Relaxed surfaces of Ag3Tl5Na2Mg2Hg2S14 (C222)

Miller indices refer to the conventional cell with roughly a = 40.4 Å, b = 6.0 Å, c = 6.0 Å. A slab's termination, or an adsorbate's site, needn't be the most stable one. Unless it was free, the lattice is the bulk crystal's, which may come from another functional.

A (100) slab (3 Ag, 2 Hg, 2 Mg, 2 Na, 14 S and 5 Tl atoms), relaxed in r2SCAN with the first 16 atoms held:
28
Lattice="5.9592 0 0 0 5.9672 0 0 0 33.6541" pbc="T T F"
Mg 2.98 0 11.653
Hg 0 2.984 11.707
S 4.469 1.382 13.061
S 1.49 4.585 13.061
Hg 2.98 2.984 14.416
Mg 0 0 14.469
S 1.446 1.476 15.831
S 4.514 4.491 15.831
Tl 2.98 0 17.265
Ag 0 2.984 17.297
S 4.523 1.435 18.712
S 1.436 4.533 18.712
Na 2.98 2.984 20.224
Tl 0 0 20.275
S 1.462 1.456 21.792
S 4.498 4.511 21.792
S 3.648 0.49 7.223
S 2.216 5.036 7.271
Tl 5.916 5.878 8.659
Ag 2.63 3.336 9.107
S 1.48 1.475 10.232
S 4.449 4.48 10.359
Tl 5.93 2.993 23.188
Ag 3.041 5.89 23.364
S 4.545 1.574 24.83
S 1.435 4.398 24.802
Na 1.705 1.617 25.374
Tl 4.683 4.783 25.942

A (011) slab (15 Ag, 10 Hg, 10 Mg, 10 Na, 70 S and 25 Tl atoms), relaxed in r2SCAN:
140
Lattice="8.4333 0 0 0 40.6916 0 0 0 23.4105" pbc="T T F"
S 6.258 4.819 6.972
S 6.519 39.6 7.011
S 6.439 15.97 7.073
S 1.89 21.732 7.095
S 6.17 27.66 7.152
Na 0.126 17.603 7.271
Na 8.329 23.534 7.296
S 6.256 10.372 7.436
S 2.272 15.968 7.542
S 6.245 21.8 7.495
S 2.19 27.58 7.538
S 6.355 33.326 7.461
S 2.313 10.233 7.582
S 2.041 33.058 7.565
S 2.365 39.163 7.648
S 2.052 4.534 7.667
Hg 0.091 11.149 7.915
Tl 3.948 22.669 7.866
Hg 8.32 28.441 7.854
Tl 4.272 5.738 7.982
Ag 8.272 5.696 7.972
Tl 4.498 17.041 7.972
Tl 0.18 40.369 7.951
Ag 4.505 40.478 8.025
Mg 4.255 11.546 8.083
Mg 4.261 28.755 8.052
Tl 4.127 34.217 8.131
Ag 0.051 34.379 8.162
Na 6.45 3.091 9.081
Na 6.311 37.847 9.084
Ag 6.459 14.835 9.296
S 4.28 24.752 9.343
Ag 6.333 26.371 9.327
S 4.16 19.096 9.43
Ag 1.981 20.633 9.362
Hg 6.56 31.877 9.516
S 0.068 7.574 9.633
Mg 2.143 8.923 9.64
Hg 6.327 8.995 9.571
S 8.378 13.143 9.641
S 0.041 18.967 9.606
Tl 6.385 20.376 9.618
S 4.214 30.57 9.613
S 0.093 1.502 9.703
S 4.223 1.639 9.673
S 4.183 7.547 9.748
S 4.298 13.342 9.655
Tl 2.025 14.585 9.655
S 8.393 24.823 9.664
Tl 2.15 26.101 9.658
S 0.086 30.302 9.705
Mg 2.043 31.771 9.65
S 4.277 36.2 9.685
S 0.078 36.346 9.677
Tl 2.104 3.083 9.769
Tl 2.231 37.739 9.783
S 6.387 4.533 11.518
S 6.273 39.233 11.537
S 2.056 10.386 11.63
S 6.374 16.019 11.611
S 2.115 21.808 11.64
S 6.328 27.576 11.632
Tl 4.228 0.101 11.705
Ag 4.228 5.86 11.705
Tl 0.011 6.07 11.705
Mg 0.011 11.808 11.705
Hg 4.228 11.785 11.705
Tl 0.011 17.474 11.705
Na 4.228 17.662 11.705
Tl 0.011 23.245 11.705
Na 4.228 23.486 11.705
Mg 0.011 28.893 11.705
Hg 4.228 29.096 11.705
S 2.078 33.243 11.653
Ag 4.228 34.6 11.705
Tl 0.011 34.774 11.705
Ag 0.011 40.576 11.705
S 6.4 10.386 11.78
S 2.082 16.019 11.8
S 6.341 21.808 11.771
S 2.128 27.576 11.779
S 6.378 33.243 11.757
S 2.069 4.533 11.892
S 2.183 39.233 11.873
Tl 6.352 3.083 13.641
Tl 6.225 37.739 13.627
S 8.363 1.502 13.707
S 4.233 1.639 13.738
S 4.273 7.547 13.663
S 0.063 24.823 13.746
S 8.37 30.302 13.706
S 4.179 36.2 13.726
S 8.378 36.346 13.733
S 8.388 7.574 13.778
Mg 6.313 8.923 13.771
Hg 2.129 8.995 13.84
S 0.077 13.143 13.769
S 4.158 13.342 13.755
Tl 6.431 14.585 13.755
S 8.415 18.967 13.804
Tl 2.071 20.376 13.792
Tl 6.306 26.101 13.752
S 4.242 30.57 13.797
Mg 6.413 31.771 13.76
Hg 1.896 31.877 13.895
S 4.295 19.096 13.98
Ag 6.475 20.633 14.048
Ag 1.997 14.835 14.115
S 4.176 24.752 14.067
Ag 2.123 26.371 14.083
Na 2.006 3.091 14.329
Na 2.144 37.847 14.326
Ag 8.405 34.379 15.248
Mg 4.201 11.546 15.327
Tl 4.329 34.217 15.279
Ag 0.184 5.696 15.439
Tl 4.184 5.738 15.429
Tl 3.958 17.041 15.438
Mg 4.195 28.755 15.358
Ag 3.951 40.478 15.386
Hg 8.365 11.149 15.496
Tl 4.508 22.669 15.544
Tl 8.276 40.369 15.459
Hg 0.136 28.441 15.556
S 6.404 4.534 15.743
S 6.143 10.233 15.828
S 6.415 33.058 15.846
S 6.091 39.163 15.762
S 6.184 15.968 15.869
S 2.211 21.8 15.915
S 6.266 27.58 15.873
S 2.101 33.326 15.95
S 2.2 10.372 15.975
Na 8.33 17.603 16.14
Na 0.127 23.534 16.114
S 2.017 15.97 16.337
S 6.566 21.732 16.316
S 2.286 27.66 16.259
S 2.198 4.819 16.439
S 1.937 39.6 16.399
